Relaxed point defects in BaO (P63/mmc)

Each is one defect in a periodic cell, named by the atoms that it adds and removes. Nearby atoms may have rearranged, and its site needn't be the most stable one. Unless it was free, the lattice is the bulk crystal's, which may come from another functional.

Cs in place of one Ba atom (Ba27CsO28, charge +1), loosely relaxed in r2SCAN:
56
Lattice="-7.6966 -6.6655 0 -9.6208 3.3327 0 0 0 -13.0642" pbc="T T T"
Cs -7.694 -6.464 -12.933
O -11.498 -4.446 -11.478
O -13.483 -1.17 -11.487
O -9.639 -1.087 -11.485
O -5.785 -1.134 -11.498
O -2.126 -1.23 -11.348
O -7.533 2.081 -11.348
O -7.686 -4.459 -10.332
Ba -9.862 -5.723 -9.766
Ba -15.134 -2.406 -9.768
Ba -3.925 -2.32 -9.813
Ba -11.489 -2.224 -9.825
Ba -7.703 -1.929 -9.812
Ba -5.731 1.074 -9.791
Ba -9.658 1.162 -9.816
O -7.682 -4.43 -8.799
O -9.635 -1.047 -8.171
O -11.524 -4.423 -8.141
O -13.445 -1.174 -8.125
O -5.796 -1.107 -8.131
O -1.951 -1.127 -8.097
O -7.676 2.178 -8.105
Ba -11.55 0.003 -6.552
Ba -13.458 -3.361 -6.499
Ba -9.642 -3.302 -6.527
Ba -5.732 -3.313 -6.514
Ba -7.696 0.003 -6.5
Ba -3.864 0.002 -6.5
Ba -9.624 3.291 -6.51
O -9.595 -5.526 -5.006
O -11.429 -2.25 -4.971
O -15.4 -2.19 -4.995
O -3.932 -2.236 -4.954
O -9.642 1.212 -4.973
O -7.683 -2.281 -4.942
O -5.819 1.089 -4.895
Ba -7.688 -4.451 -3.277
Ba -11.576 -4.44 -3.29
Ba -13.405 -1.104 -3.304
Ba -9.593 -1.099 -3.287
Ba -5.804 -1.105 -3.279
Ba -1.931 -1.084 -3.237
Ba -7.71 2.261 -3.227
O -9.759 -5.475 -1.741
O -15.219 -2.111 -1.74
O -9.65 1.065 -1.72
O -7.692 -2.283 -1.588
O -11.451 -2.243 -1.598
O -3.898 -2.241 -1.621
O -5.805 1.1 -1.633
Ba -9.679 -3.29 -0.081
Ba -5.688 -3.292 -0.09
Ba -13.491 -3.339 -0.041
Ba -3.837 0.038 -0.029
Ba -11.503 0.076 -0.001
Ba -7.719 0.066 -0.035

Cs in place of one Ba atom (Ba27CsO28, charge +3), loosely relaxed in r2SCAN:
56
Lattice="-7.6966 -6.6655 0 -9.6208 3.3327 0 0 0 -13.0642" pbc="T T T"
Ba -7.693 0.012 -13.056
Ba -13.27 -3.418 -12.975
Ba -5.8 -3.336 -13.023
Ba -3.955 -0.125 -12.951
Ba -9.634 3.12 -12.756
O -11.541 -4.472 -11.473
O -5.778 -1.281 -11.462
O -9.599 -1.163 -11.468
O -13.489 -1.135 -11.496
O -7.66 -4.518 -11.438
O -1.924 -1.133 -11.414
O -7.555 2.235 -11.423
Ba -7.667 -2.261 -9.796
Ba -3.784 -2.262 -9.779
Ba -15.326 -2.213 -9.771
Ba -11.492 -2.232 -9.814
Ba -5.721 1.085 -9.765
Ba -9.579 -5.549 -9.744
Ba -9.572 1.071 -9.732
O -11.477 -4.443 -8.172
O -5.709 -1.151 -8.184
O -13.402 -1.082 -8.159
O -9.583 -1.111 -8.191
O -7.641 2.252 -8.171
O -7.622 -4.436 -8.098
O -1.785 -1.084 -8.135
Ba -13.368 -3.31 -6.567
Ba -9.57 -3.298 -6.555
Ba -5.674 -3.278 -6.583
Ba -7.628 0.073 -6.581
Ba -7.641 -6.614 -6.497
Ba -11.441 0.036 -6.536
Ba -3.793 -0.018 -6.522
O -7.605 -1.927 -5.058
O -9.698 -5.589 -4.965
O -3.75 -2.253 -4.91
O -11.425 -2.161 -4.923
O -5.734 1.131 -4.922
O -9.542 1.154 -4.898
O -15.046 -2.379 -4.759
Cs -7.476 -4.203 -3.603
Ba -11.549 -4.384 -3.357
Ba -13.273 -1.041 -3.382
Ba -9.523 -1.078 -3.253
Ba -7.647 2.123 -3.349
Ba -5.675 -1.058 -3.236
Ba -1.827 -1.071 -3.244
O -8.561 -5.551 -1.679
O -3.868 -2.304 -1.58
O -11.515 -2.233 -1.628
O -7.598 -2.048 -1.559
O -9.592 1.125 -1.581
O -5.743 1.171 -1.611
O -9.997 -5.647 -1.51
Ba -9.498 -3.37 -0.053
Ba -11.532 -0.065 -0.023

Cs in place of one Ba atom (Ba27CsO28, charge +2, atomic moments summing to 0.9 μB), relaxed in r2SCAN:
56
Lattice="-7.6966 -6.6655 0 -9.6208 3.3327 0 0 0 -13.0642" pbc="T T T"
Ba -3.892 -0.021 -13.056
Ba -0.073 -0.024 -13.055
Ba -5.785 -3.275 -13.042
Ba -11.527 0.001 -13.039
Ba -7.725 0.021 -13.007
O -7.698 -4.481 -11.484
O -11.648 -4.395 -11.473
O -13.519 -1.081 -11.482
O -1.829 -1.05 -11.453
O -7.669 2.268 -11.473
O -5.784 -1.225 -11.445
O -9.635 -1.127 -11.424
Ba -9.625 -5.528 -9.802
Ba -7.714 -2.258 -9.803
Ba -15.397 -2.217 -9.802
Ba -11.586 -2.208 -9.802
Ba -3.834 -2.238 -9.802
Ba -9.608 1.123 -9.803
Ba -5.784 1.122 -9.802
O -5.775 -1.221 -8.156
O -9.637 -1.124 -8.182
O -1.827 -1.052 -8.15
O -7.696 -4.482 -8.119
O -11.643 -4.396 -8.13
O -13.518 -1.08 -8.124
O -7.669 2.271 -8.134
Ba -5.787 -3.275 -6.559
Ba -11.529 0 -6.564
Ba -7.721 0.023 -6.596
Ba -3.885 -0.024 -6.55
Ba -0.067 -0.026 -6.554
Ba -13.42 -3.339 -6.52
Ba -9.622 -3.32 -6.539
O -9.767 -5.641 -5.03
O -3.851 -2.236 -4.961
O -7.668 -2.017 -5.011
O -5.753 1.1 -4.96
O -11.477 -2.23 -4.947
O -9.662 1.105 -4.946
O -15.181 -2.352 -4.046
Ba -11.584 -4.454 -3.268
Cs -7.886 -4.332 -3.275
Ba -5.717 -1.154 -3.275
Ba -9.589 -1.124 -3.272
Ba -1.907 -1.055 -3.266
Ba -13.149 -0.951 -3.27
Ba -7.684 1.854 -3.271
O -15.182 -2.352 -2.512
O -11.478 -2.228 -1.591
O -3.85 -2.234 -1.581
O -9.661 1.103 -1.594
O -5.755 1.096 -1.581
O -9.76 -5.644 -1.509
O -7.67 -2.02 -1.533
Ba -13.419 -3.339 -0.016
Ba -9.624 -3.325 -0.004

Cs in place of one Ba atom (Ba63CsO64, charge -1), relaxed in r2SCAN:
128
Lattice="0 0 13.0642 15.3932 0 0 7.6966 13.3309 0" pbc="T T T"
Ba 15.393 6.698 0.026
Ba 13.472 10.001 0.002
Ba 17.313 10.001 0.002
Ba 11.571 13.317 0.026
Ba 15.393 13.328 0.002
Ba 19.214 13.317 0.026
O 3.849 2.236 1.626
O 7.696 2.22 1.621
O 11.545 2.235 1.625
O 15.393 2.224 1.612
O 5.778 5.559 1.618
O 9.616 5.559 1.618
O 13.459 5.551 1.626
O 17.328 5.55 1.625
O 7.696 8.882 1.619
O 11.547 8.89 1.622
O 15.392 8.913 1.638
O 19.238 8.889 1.622
O 9.611 12.215 1.626
O 13.489 12.209 1.638
O 17.297 12.209 1.638
O 21.175 12.215 1.625
Ba 1.917 1.117 3.267
Ba 5.775 1.11 3.267
Ba 9.617 1.11 3.267
Ba 13.476 1.116 3.267
Ba 3.842 4.442 3.267
Ba 7.696 4.446 3.267
Ba 11.55 4.443 3.267
Ba 15.393 4.438 3.267
Ba 5.773 7.777 3.267
Ba 9.619 7.777 3.267
Ba 13.469 7.782 3.267
Ba 17.316 7.781 3.267
Ba 7.696 11.117 3.267
Ba 11.548 11.109 3.267
Ba 15.392 11.111 3.267
Ba 19.237 11.109 3.267
O 3.849 2.235 4.908
O 7.696 2.22 4.913
O 11.544 2.235 4.908
O 15.393 2.223 4.921
O 5.777 5.559 4.916
O 9.615 5.559 4.916
O 13.458 5.551 4.908
O 17.327 5.551 4.908
O 7.696 8.882 4.916
O 11.547 8.89 4.913
O 15.392 8.913 4.896
O 19.237 8.889 4.912
O 9.611 12.215 4.908
O 13.489 12.209 4.896
O 17.296 12.209 4.896
O 21.175 12.215 4.908
Ba 5.764 3.33 6.539
Ba 9.628 3.33 6.538
Ba 7.696 6.667 6.537
Ba 11.553 6.662 6.538
Ba 15.393 6.698 6.508
Ba 19.233 6.662 6.538
Ba 9.62 10.009 6.538
Ba 13.472 10.001 6.532
Ba 17.313 10.001 6.532
Ba 21.165 10.008 6.538
Ba 11.572 13.317 6.508
Ba 15.393 13.328 6.532
Ba 19.214 13.317 6.508
Ba 15.393 0.014 6.568
Ba 13.48 3.328 6.568
Ba 17.306 3.328 6.569
O 2.082 1.02 8.062
O 13.311 1.022 8.063
O 3.851 4.446 8.148
O 11.542 4.447 8.148
O 15.393 4.628 8.062
O 7.696 11.107 8.148
O 5.798 1.11 8.152
O 9.595 1.11 8.152
O 7.697 4.449 8.15
O 5.775 7.775 8.15
O 9.618 7.776 8.15
O 13.458 7.799 8.152
O 17.329 7.8 8.152
O 11.558 11.09 8.152
O 15.393 11.11 8.154
O 19.227 11.089 8.152
Ba 3.84 2.197 9.8
Ba 7.696 2.22 9.799
Ba 11.553 2.196 9.799
Cs 15.394 2.224 9.8
Ba 5.765 5.551 9.799
Ba 9.627 5.552 9.799
Ba 13.496 5.562 9.799
Ba 17.29 5.562 9.8
Ba 7.696 8.896 9.799
Ba 11.547 8.89 9.799
Ba 15.393 8.886 9.799
Ba 19.239 8.889 9.8
Ba 9.639 12.241 9.8
Ba 13.466 12.222 9.799
Ba 17.319 12.222 9.799
Ba 21.146 12.241 9.799
O 5.797 1.11 11.447
O 9.594 1.111 11.447
O 7.696 4.449 11.448
O 5.775 7.775 11.448
O 9.617 7.776 11.448
O 13.458 7.799 11.447
O 17.328 7.8 11.447
O 11.558 11.09 11.447
O 15.392 11.11 11.444
O 19.227 11.089 11.447
O 2.082 1.02 11.535
O 13.311 1.021 11.536
O 3.85 4.446 11.451
O 11.542 4.446 11.451
O 15.393 4.629 11.535
O 7.695 11.107 11.451
Ba 15.393 0.014 13.031
Ba 13.479 3.329 13.03
Ba 17.306 3.328 13.03
Ba 5.764 3.33 13.06
Ba 9.628 3.33 13.06
Ba 7.696 6.667 13.062
Ba 11.553 6.662 13.06
Ba 19.233 6.661 13.06
Ba 9.62 10.009 13.06
Ba 21.165 10.008 13.061
